Relaxed structures: Im-3m Ta(100) on Fm-3m NbN(100)

8 cells of Ta(100) on 9 of NbN(100), with [011] along [011]; the film is strained by +0.3% and +0.3% in the plane and −0.3% along its normal. The learned potential PET-MAD placed the film on the substrate, for up to three pairs of terminations. DFT then relaxed up to 6 Å on each side of the interface, with the rest of the substrate held and the rest of the film rigid, and the same atoms of each slab alone.

The slab of Fm-3m NbN(100) alone (54 N and 54 Nb atoms), relaxed in r2SCAN+rVV10:
108
Lattice="9.3429 0 0 0 9.3429 0 0 0 25.6" pbc="T T F"
N 0.008 0.002 7.149
N 3.122 0.002 7.149
N 6.237 0.002 7.149
N 0.008 3.116 7.149
N 3.122 3.116 7.149
N 6.237 3.116 7.149
N 0.008 6.23 7.149
N 3.122 6.23 7.149
N 6.237 6.23 7.149
Nb 1.563 1.558 7.424
Nb 4.677 1.558 7.424
Nb 7.792 1.558 7.424
Nb 1.563 4.672 7.424
Nb 4.677 4.672 7.424
Nb 7.792 4.672 7.424
Nb 1.563 7.786 7.424
Nb 4.677 7.786 7.424
Nb 7.792 7.786 7.424
Nb 0.001 0.001 9.347
Nb 3.115 0.001 9.347
Nb 6.229 0.001 9.347
Nb 0.001 3.116 9.347
Nb 3.115 3.116 9.347
Nb 6.229 3.116 9.347
Nb 0.001 6.23 9.347
Nb 3.115 6.23 9.347
Nb 6.229 6.23 9.347
N 1.558 1.559 9.535
N 4.673 1.559 9.535
N 7.787 1.559 9.535
N 1.558 4.673 9.535
N 4.673 4.673 9.535
N 7.787 4.673 9.535
N 1.558 7.788 9.535
N 4.673 7.788 9.535
N 7.787 7.788 9.535
N 0 0 11.7
N 3.114 0 11.7
N 6.229 0 11.7
Nb 1.557 1.557 11.7
Nb 4.671 1.557 11.7
Nb 7.786 1.557 11.7
N 0 3.114 11.7
N 3.114 3.114 11.7
N 6.229 3.114 11.7
Nb 1.557 4.671 11.7
Nb 4.671 4.671 11.7
Nb 7.786 4.671 11.7
N 0 6.229 11.7
N 3.114 6.229 11.7
N 6.229 6.229 11.7
Nb 1.557 7.786 11.7
Nb 4.671 7.786 11.7
Nb 7.786 7.786 11.7
Nb 9.207 0.015 13.807
Nb 6.434 0.095 13.805
Nb 6.282 3.002 13.787
Nb 2.981 3.128 13.806
Nb 0.203 3.212 13.805
Nb 0.055 6.111 13.787
Nb 6.091 6.243 13.807
Nb 3.323 6.321 13.805
Nb 3.166 9.234 13.787
N 1.563 1.463 13.985
N 4.655 1.548 13.956
N 7.936 1.702 14.037
N 4.68 4.573 13.985
N 7.766 4.663 13.954
N 1.71 4.814 14.038
N 7.794 7.687 13.981
N 1.54 7.775 13.953
N 4.819 7.932 14.036
N 0.038 0.025 16.08
N 3.15 0.014 16.082
N 0.018 3.113 16.075
N 3.152 3.139 16.083
N 6.265 3.129 16.083
N 0.036 6.243 16.08
N 3.132 6.228 16.074
N 6.268 6.253 16.08
N 6.246 9.342 16.073
Nb 1.602 1.559 16.231
Nb 4.698 1.571 16.223
Nb 4.717 4.675 16.231
Nb 7.813 4.685 16.221
Nb 1.583 7.799 16.22
Nb 4.693 7.794 16.25
Nb 7.831 7.789 16.226
Nb 7.807 1.564 16.251
Nb 1.579 4.68 16.252
Nb 0.064 3.099 18.192
Nb 3.164 3.08 18.196
Nb 6.282 3.079 18.201
Nb 0.056 6.193 18.199
Nb 3.179 6.211 18.191
Nb 6.277 6.193 18.194
Nb 0.051 9.31 18.193
Nb 3.17 9.308 18.201
Nb 6.293 9.328 18.19
N 1.604 1.528 18.537
N 4.723 1.527 18.537
N 4.718 4.641 18.538
N 7.837 4.642 18.534
N 1.609 7.756 18.533
N 7.833 7.757 18.53
N 7.853 1.54 18.554
N 1.625 4.653 18.556
N 4.739 7.768 18.553

The strained slab of Im-3m Ta(100) alone (56 Ta atoms), relaxed in r2SCAN+rVV10:
56
Lattice="9.3429 0 0 0 9.3429 0 0 0 23.04" pbc="T T F"
Ta 1.656 2.152 6.773
Ta 6.327 2.152 6.773
Ta 3.991 4.488 6.773
Ta 8.663 4.488 6.773
Ta 1.656 6.824 6.773
Ta 6.327 6.824 6.773
Ta 3.991 9.159 6.773
Ta 8.663 9.159 6.773
Ta 3.993 2.153 8.205
Ta 8.664 2.153 8.205
Ta 1.657 4.489 8.205
Ta 6.329 4.489 8.205
Ta 3.993 6.824 8.205
Ta 8.664 6.824 8.205
Ta 1.657 9.16 8.205
Ta 6.329 9.16 8.205
Ta 1.659 2.153 9.838
Ta 6.33 2.153 9.838
Ta 3.994 4.489 9.838
Ta 8.666 4.489 9.838
Ta 1.659 6.824 9.838
Ta 6.33 6.824 9.838
Ta 3.994 9.16 9.838
Ta 8.666 9.16 9.838
Ta 3.995 2.153 11.516
Ta 8.667 2.153 11.516
Ta 1.66 4.489 11.516
Ta 6.331 4.489 11.516
Ta 3.995 6.825 11.516
Ta 8.667 6.825 11.516
Ta 1.66 9.16 11.516
Ta 6.331 9.16 11.516
Ta 1.658 2.152 13.188
Ta 6.329 2.152 13.188
Ta 3.994 4.488 13.188
Ta 8.665 4.488 13.188
Ta 1.658 6.823 13.188
Ta 6.329 6.823 13.188
Ta 3.994 9.159 13.188
Ta 8.665 9.159 13.188
Ta 3.99 2.151 14.851
Ta 8.661 2.151 14.851
Ta 1.654 4.487 14.851
Ta 6.325 4.487 14.851
Ta 3.99 6.822 14.851
Ta 8.661 6.822 14.851
Ta 1.654 9.158 14.851
Ta 6.325 9.158 14.851
Ta 1.653 2.151 16.283
Ta 6.324 2.151 16.283
Ta 3.988 4.487 16.283
Ta 8.66 4.487 16.283
Ta 1.653 6.822 16.283
Ta 6.324 6.822 16.283
Ta 3.988 9.158 16.283
Ta 8.66 9.158 16.283
